Relaxed structures from a DFT study of a Si dangling bond (backed by three O) near the interface of SiO2 on Si(001) (model 4)

They can include metastable forms and reference structures, such as a clean host or a free molecule. Learned potentials proposed many of the starting structures, and made any amorphous part.

A periodic cell (H11O218Si330, net moment 1 μB), relaxed in HSE06:
559
Lattice="11.5491 11.5491 0 -11.5491 11.5491 0 0.6552 -0.0234 34.7783" pbc="T T T"
O -3.768 7.348 0.298
Si -1.051 11.555 0.26
Si 10.498 11.556 0.261
O -3.768 18.897 0.298
Si -5.382 11.207 0.381
Si 6.167 11.207 0.381
Si -5.322 7.715 0.583
Si 6.227 7.715 0.582
O -1.609 13.043 0.568
O 9.941 13.043 0.569
Si 1.325 3.947 0.82
Si -10.235 11.54 0.817
Si 1.314 11.54 0.816
Si 1.325 15.496 0.819
O -5.324 12.737 0.929
O 6.225 12.737 0.929
Si -1.063 4.196 0.957
Si -1.063 15.745 0.956
O -5.981 6.34 1.124
O 5.568 6.34 1.124
Si -0.903 7.707 1.115
Si 1.485 7.694 1.1
Si 1.485 19.244 1.1
Si -0.903 19.256 1.114
O -1.843 10.74 1.414
O 9.707 10.74 1.414
O -5.636 15.315 1.709
O 5.913 15.315 1.709
Si 1.871 1.948 2.042
Si -1.719 2.263 2.044
Si -5.548 9.549 2.047
Si 6.001 9.549 2.047
Si 1.871 13.497 2.042
Si -1.719 13.812 2.044
Si -9.61 9.692 2.204
Si 1.939 9.692 2.204
Si -5.576 13.741 2.199
Si 5.973 13.741 2.199
Si 1.989 5.717 2.254
Si -5.693 16.839 2.33
Si 5.856 16.839 2.33
Si 1.989 17.266 2.253
Si -1.601 5.902 2.384
Si -1.667 9.449 2.405
Si -1.601 17.45 2.384
Si -1.667 20.998 2.405
Si -7.543 9.595 3.378
Si 4.006 9.595 3.378
Si -7.641 13.43 3.356
Si 3.908 13.43 3.356
Si -3.669 5.718 3.515
Si -3.708 9.512 3.543
Si 7.841 9.512 3.543
Si -3.621 13.494 3.469
Si 7.928 13.494 3.469
Si -3.669 17.267 3.514
Si 0.092 1.922 3.557
Si 3.925 5.629 3.6
Si 0.092 13.471 3.556
Si 3.925 17.178 3.6
Si 0.219 5.747 3.785
Si 0.2 9.632 3.771
Si 0.219 17.296 3.785
Si 0.2 21.181 3.771
Si -7.571 7.666 4.811
Si 3.978 7.666 4.811
Si -7.551 11.518 4.774
Si -3.659 11.522 4.811
Si 3.998 11.518 4.774
Si 7.891 11.522 4.811
Si -3.643 3.811 4.905
Si -3.737 7.618 4.913
Si -7.627 15.252 4.903
Si 3.923 15.252 4.903
Si -3.643 15.36 4.904
Si -3.737 19.166 4.913
Si 0.146 3.775 5.007
Si -11.392 11.596 4.991
Si 0.157 11.596 4.991
Si 0.146 15.324 5.007
Si 0.195 7.686 5.066
Si 0.195 19.235 5.066
Si -5.674 7.654 6.224
Si 5.875 7.654 6.224
Si -5.616 11.54 6.157
Si 5.933 11.54 6.157
Si -5.635 15.334 6.193
Si 5.914 15.334 6.193
Si -1.782 3.805 6.323
Si 2.074 3.754 6.331
Si -1.805 7.655 6.283
Si 2.148 7.678 6.319
Si -9.418 11.536 6.257
Si -1.799 11.527 6.275
Si 2.131 11.536 6.257
Si 9.75 11.527 6.275
Si 2.074 15.303 6.331
Si -1.782 15.354 6.323
Si -1.805 19.204 6.283
Si 2.148 19.227 6.319
Si -5.637 9.607 7.549
Si 5.912 9.607 7.549
Si -1.782 5.741 7.641
Si 2.109 5.72 7.632
Si -9.436 9.616 7.643
Si -1.793 9.587 7.616
Si 2.113 9.616 7.643
Si -5.616 13.433 7.58
Si 5.933 13.433 7.58
Si -5.654 17.264 7.565
Si -1.782 17.29 7.64
Si 2.109 17.269 7.632
Si 5.896 17.264 7.565
Si -1.793 21.136 7.616
Si -9.443 13.409 7.682
Si -1.795 13.429 7.656
Si 2.106 13.409 7.682
Si 9.754 13.429 7.656
Si -3.731 5.736 8.94
Si -3.729 9.582 8.94
Si 7.82 9.582 8.94
Si -3.731 17.285 8.94
Si 0.147 1.868 8.991
Si 0.161 5.733 8.964
Si 4.023 5.716 8.985
Si -7.51 9.61 8.991
Si 0.147 9.579 8.962
Si 4.039 9.61 8.991
Si -7.506 13.448 8.995
Si -3.723 13.44 8.985
Si 0.147 13.417 8.991
Si 4.043 13.448 8.995
Si 7.827 13.44 8.985
Si 0.162 17.282 8.964
Si 4.023 17.265 8.985
Si 0.148 21.129 8.962
Si 0.152 3.815 10.33
Si 0.16 7.645 10.322
Si 4.03 7.65 10.326
Si -3.719 7.652 10.303
Si 7.83 7.652 10.303
Si -3.724 11.493 10.302
Si 0.125 11.495 10.333
Si 7.825 11.493 10.302
Si 11.674 11.495 10.333
Si -3.713 15.387 10.321
Si 0.152 15.364 10.33
Si 7.837 15.387 10.321
Si 0.16 19.194 10.322
Si 4.03 19.199 10.326
Si -7.515 11.536 10.351
Si 4.034 11.536 10.351
Si -7.516 15.366 10.369
Si 4.033 15.366 10.369
Si -9.479 11.497 11.649
Si 2.07 11.497 11.649
Si -1.787 3.848 11.678
Si 2.078 3.81 11.687
Si -5.606 7.639 11.706
Si -1.786 7.648 11.656
Si 2.093 7.625 11.671
Si 5.943 7.639 11.705
Si -5.594 11.528 11.708
Si -1.819 11.513 11.668
Si 5.955 11.528 11.708
Si 9.73 11.513 11.668
Si -5.589 15.389 11.728
Si -1.787 15.397 11.677
Si 2.078 15.359 11.687
Si 5.96 15.389 11.728
Si -1.785 19.197 11.655
Si 2.093 19.174 11.671
Si 2.043 1.866 13
Si -5.632 9.581 13.02
Si -1.786 9.575 12.995
Si 2.094 9.563 12.984
Si 5.917 9.581 13.02
Si 9.764 9.574 12.994
Si 2.042 13.415 13
Si -1.854 13.463 13.003
Si 9.695 13.463 13.004
Si 2.094 21.112 12.984
Si 2.094 5.717 13.078
Si 5.971 5.742 13.128
Si -1.777 5.758 13.076
Si -5.535 13.462 13.061
Si 6.014 13.462 13.061
Si -1.776 17.308 13.075
Si 2.094 17.266 13.078
Si 5.972 17.291 13.128
Si 0.062 1.892 14.307
Si -3.706 9.613 14.341
Si 0.167 9.595 14.305
Si 7.844 9.612 14.34
Si -7.523 13.353 14.257
Si 0.062 13.441 14.307
Si 4.026 13.354 14.256
Si 0.167 21.144 14.305
Si 0.151 5.771 14.434
Si -7.559 9.503 14.366
Si 3.99 9.503 14.366
Si 0.151 17.32 14.434
Si 4.022 5.69 14.456
Si -3.653 5.778 14.528
Si -3.658 13.549 14.54
Si 7.891 13.549 14.541
Si 4.023 17.239 14.455
Si -3.652 17.327 14.527
Si -7.5 11.453 15.637
Si 0.14 11.519 15.641
Si 4.05 11.454 15.636
Si 11.69 11.519 15.64
Si 0.05 3.783 15.703
Si -3.625 11.506 15.711
Si 7.925 11.505 15.711
Si -7.577 15.202 15.657
Si 3.972 15.202 15.657
Si 0.05 15.331 15.703
Si 3.983 7.626 15.803
Si -3.718 7.778 15.787
Si 0.155 7.752 15.752
Si 7.831 7.777 15.787
Si 3.983 19.175 15.803
Si 0.155 19.3 15.751
Si -3.551 3.939 16.053
Si -3.55 15.488 16.05
Si 2.01 3.363 16.828
Si 2.01 14.912 16.828
Si -9.448 11.837 16.857
Si 2.102 11.837 16.856
Si -5.566 11.593 16.978
Si 5.983 11.592 16.977
Si -1.774 19.692 17.05
Si -5.635 7.609 17.146
Si 5.914 7.609 17.146
Si -1.775 8.144 17.05
Si -1.713 11.257 17.055
Si 9.837 11.256 17.053
Si 2.042 7.711 17.151
O -4.773 15.553 17.172
O 6.775 15.553 17.176
Si 2.042 19.26 17.151
O 2.038 1.829 17.402
Si -1.595 3.956 17.397
O 2.039 13.378 17.401
Si -6.116 14.659 17.395
Si 5.431 14.657 17.395
Si -1.597 15.505 17.397
O -5.603 13.131 17.485
O 5.949 13.13 17.482
O -1.715 9.699 17.585
O 9.835 9.699 17.584
H -5.586 6.269 17.782
H 5.962 6.269 17.781
O 1.981 4.337 18.119
O 1.98 15.886 18.118
O -9.409 10.89 18.164
O 2.145 10.891 18.163
O -5.476 10.644 18.31
O 6.071 10.645 18.309
O -1.652 12.263 18.344
O 9.902 12.262 18.342
O -1.804 7.194 18.375
O -1.803 18.743 18.374
Si 1.852 5.878 18.565
Si 1.852 17.427 18.566
Si -5.958 9.185 18.842
Si 5.59 9.185 18.842
Si 2.438 9.424 18.768
O 4.639 14.842 18.8
O -6.9 14.852 18.803
Si 2.438 20.973 18.767
Si -1.201 5.79 18.934
Si -1.201 17.338 18.933
Si -1.706 2.214 18.979
Si -1.716 13.764 18.98
O -7.546 9.265 19.136
O 4.003 9.263 19.138
O 0.382 5.997 19.243
O 0.382 17.546 19.244
O 3.103 6.103 19.547
O 3.104 17.651 19.546
O -3.122 13.916 19.776
O 8.441 13.919 19.782
O -0.512 2.459 20.064
O -0.527 14.013 20.069
O 1.646 9.459 20.181
O 1.648 21.004 20.183
O -5.234 8.817 20.253
O 6.316 8.82 20.253
H -1.397 9.625 20.315
Si -6.969 14.356 20.346
Si 4.582 14.352 20.345
H -1.392 21.173 20.317
O -1.902 5.544 20.373
O -1.903 17.093 20.372
O 5.411 6.387 20.691
O -5.526 13.788 20.745
O 6.034 13.8 20.735
O 5.412 17.932 20.692
Si 3.953 5.723 20.849
O -10.633 11.993 20.791
O 0.908 11.997 20.78
O -7.957 13.147 20.799
O 3.612 13.137 20.813
Si 3.953 17.269 20.848
O 4.135 4.144 21.134
Si -3.997 13.964 21.128
Si 7.558 13.972 21.127
O 4.133 15.689 21.131
Si -5.231 7.577 21.299
Si 6.318 7.579 21.299
Si 0.15 1.745 21.356
Si -10.156 10.547 21.358
Si 1.388 10.554 21.353
Si 0.145 13.296 21.355
O -3.729 7.065 21.492
O -3.73 18.615 21.491
Si -2.26 6.439 21.681
Si -1.196 9.256 21.718
Si -2.261 17.986 21.681
Si -1.194 20.802 21.721
O -1.199 7.637 21.882
O -3.855 15.37 21.922
O 7.7 15.376 21.923
O -1.2 19.183 21.884
O 3.102 6.343 22.055
O 3.103 17.889 22.054
O 1 2.821 22.234
O -8.797 10.934 22.162
O 2.744 10.942 22.155
Si -7.917 12.321 22.245
O -3.536 12.821 22.177
O 8.011 12.828 22.18
O 0.998 14.37 22.232
O 0.223 9.869 22.254
Si 3.627 12.318 22.252
O 0.226 21.412 22.257
O -0.95 12.682 22.358
O 10.599 12.684 22.354
O -2.44 9.865 22.567
O 9.11 9.864 22.567
H 4.987 11.933 22.621
O -5.858 7.973 22.733
O 5.693 7.976 22.733
O -2.226 5.491 23.003
O -2.231 17.036 23.001
Si -2.279 12.939 23.204
Si 9.272 12.942 23.203
Si -3.112 4.175 23.32
Si -3.117 15.72 23.318
O -8.516 13.313 23.4
O 3.034 13.317 23.397
Si 1.915 2.923 23.588
Si 2.847 5.98 23.593
Si 1.915 14.469 23.585
Si 2.848 17.527 23.592
O -2.236 2.9 23.8
O 2.562 4.398 23.765
O -2.242 14.447 23.8
O 2.561 15.945 23.764
O 1.557 6.853 24.04
O 1.558 18.402 24.039
Si -2.791 10.259 24.087
Si 8.76 10.261 24.087
Si -6.155 7.543 24.258
Si 5.395 7.545 24.258
O -2.387 11.814 24.345
O 9.165 11.815 24.343
O 4.199 6.457 24.373
O -4.369 10.139 24.362
O 7.181 10.143 24.362
O 4.199 18.003 24.374
O -4.193 16.002 24.489
O 7.36 16.003 24.491
O 1.059 2.645 24.944
O -4.804 6.931 24.928
O 6.746 6.932 24.928
O 1.059 14.19 24.941
O -1.971 9.25 25.026
O 9.579 9.251 25.026
O -6.502 8.866 25.125
O 5.05 8.868 25.125
Si 0.926 7.065 25.501
Si 0.927 18.613 25.5
Si -4.302 5.575 25.637
Si -5.421 9.995 25.573
Si 6.13 9.996 25.575
Si -4.303 17.124 25.636
O -0.373 6.114 25.726
O -0.372 17.663 25.724
O 0.436 8.582 25.828
O 0.437 20.131 25.827
O -6.22 11.363 25.86
O 5.33 11.363 25.862
O -6.33 13.955 25.908
O 5.221 13.955 25.907
H -6.084 14.832 26.218
H 5.465 14.832 26.217
Si -1.053 9.046 26.327
Si -1.052 20.594 26.326
O -2.892 5.7 26.39
O -2.892 17.248 26.388
Si 0.935 2.303 26.514
O 2.115 6.565 26.476
Si 0.935 13.851 26.512
O 2.115 18.114 26.475
O -0.282 1.278 26.77
Si -6.042 12.66 26.811
Si 5.508 12.661 26.811
O -0.282 12.826 26.769
O -5.401 16.681 26.757
O 6.147 16.68 26.756
Si -1.483 6.255 26.905
O -4.568 9.537 26.889
O 6.984 9.537 26.89
Si -1.482 17.804 26.903
O -9.271 13.124 27.019
O 2.279 13.124 27.019
O -1.629 7.834 27.242
O -1.119 10.391 27.173
O 10.431 10.391 27.173
O -1.63 19.382 27.241
O 0.707 3.612 27.432
O -4.542 12.621 27.4
O 7.008 12.622 27.401
O 0.707 15.161 27.429
O -8.85 10.684 27.937
O 2.7 10.685 27.937
Si -0.886 11.812 27.866
Si 10.663 11.812 27.866
Si 2.605 6.583 28.002
Si 2.604 18.131 28.002
Si 5.729 5.914 28.124
O 4.136 6.102 28.126
O -7.023 12.571 28.114
O 4.526 12.572 28.114
Si 5.728 17.463 28.124
O 4.135 17.65 28.126
O -0.967 5.454 28.211
O -4.995 7.298 28.242
O 6.555 7.299 28.243
Si -8.606 12.271 28.202
Si 2.944 12.271 28.202
O -0.967 17.003 28.209
Si -5.111 8.913 28.278
Si 6.439 8.914 28.278
O -6.681 9.246 28.254
O 4.87 9.247 28.253
O 2.474 8.104 28.503
O -2.204 12.504 28.46
O 9.345 12.503 28.461
O 2.472 19.652 28.503
Si 0.369 4.634 28.635
Si 0.369 16.182 28.632
Si -8.199 9.428 28.707
Si 3.352 9.429 28.707
Si -3.724 12.895 28.752
Si 7.825 12.895 28.753
O 1.636 5.623 28.858
O 1.635 17.171 28.857
O 0.082 11.492 29.11
O 11.632 11.492 29.11
O -3.911 14.454 29.142
O 7.639 14.454 29.143
O -5.372 16.614 29.403
O 6.177 16.614 29.403
O -4.326 9.519 29.551
O 7.224 9.519 29.552
O -9.234 12.643 29.665
O 2.315 12.643 29.665
O 0.11 3.913 30.044
O -4.269 12.064 30.018
O 7.28 12.064 30.018
O 0.109 15.46 30.041
Si -4.813 15.312 30.158
Si 6.737 15.312 30.158
Si 0.957 0.474 30.346
O -8.138 9.726 30.273
O 3.413 9.726 30.273
Si 0.957 12.023 30.346
Si -4.24 10.625 30.742
Si 7.31 10.626 30.742
O -6.104 14.521 30.742
O 5.445 14.521 30.742
H -4.459 6.87 30.799
H 7.091 6.87 30.798
O 0.085 1.565 31.147
O 0.086 13.114 31.147
O -10.232 10.809 31.361
O 1.317 10.809 31.36
O -3.898 15.798 31.401
O 7.651 15.799 31.401
Si 0.128 3.147 31.46
O -4.672 7.481 31.505
O 6.877 7.481 31.504
Si 0.128 14.696 31.458
Si -9.016 9.774 31.606
Si 2.533 9.773 31.606
O -2.884 10.563 31.64
O 8.665 10.564 31.64
O -5.522 10.537 31.715
O 6.027 10.537 31.716
O 2.012 8.299 32.042
O 2.012 19.849 32.043
O 1.459 3.339 32.33
O 4.358 7.122 32.285
Si -6.536 14.171 32.269
Si 5.014 14.17 32.269
O 1.46 14.889 32.327
O 4.358 18.672 32.285
O -1.087 3.658 32.383
O -7.018 12.649 32.355
O 4.531 12.649 32.355
O -1.087 15.208 32.382
Si -5.637 7.018 32.706
Si 5.912 7.017 32.705
O -7.967 10.264 32.726
O 3.582 10.264 32.726
Si -6.611 11.132 32.743
Si 4.939 11.132 32.743
O 3.914 3.654 32.822
O 2.213 5.736 32.845
O 3.914 15.202 32.822
O 2.213 17.286 32.845
Si 2.868 7.209 32.896
Si 2.868 18.758 32.897
Si -4.357 15.767 32.966
Si 7.192 15.768 32.966
Si -2.336 10.313 33.146
Si 9.213 10.313 33.147
O -1.999 8.734 33.203
O -5.224 14.42 33.193
O 6.325 14.42 33.193
O -5.292 17.062 33.187
O 6.256 17.062 33.187
O -1.999 20.283 33.203
Si 2.458 4.18 33.264
O -1.473 6.125 33.313
Si 2.459 15.73 33.263
O -1.473 17.674 33.313
O -0.954 11.082 33.566
O 10.595 11.083 33.567
Si -1.525 4.525 33.685
Si -1.525 16.074 33.684
O -3.093 4.181 33.945
O -5.387 8.033 33.945
O 6.162 8.033 33.944
O -3.093 15.73 33.945
Si -1.758 7.476 34.182
O -3.462 10.802 34.211
O 8.087 10.802 34.212
Si -1.758 19.025 34.181
O -6.066 11.096 34.253
O 5.483 11.096 34.253
H -8.805 11.558 34.347
H 2.744 11.558 34.347
O 2.902 7.693 34.429
O 2.902 19.242 34.429
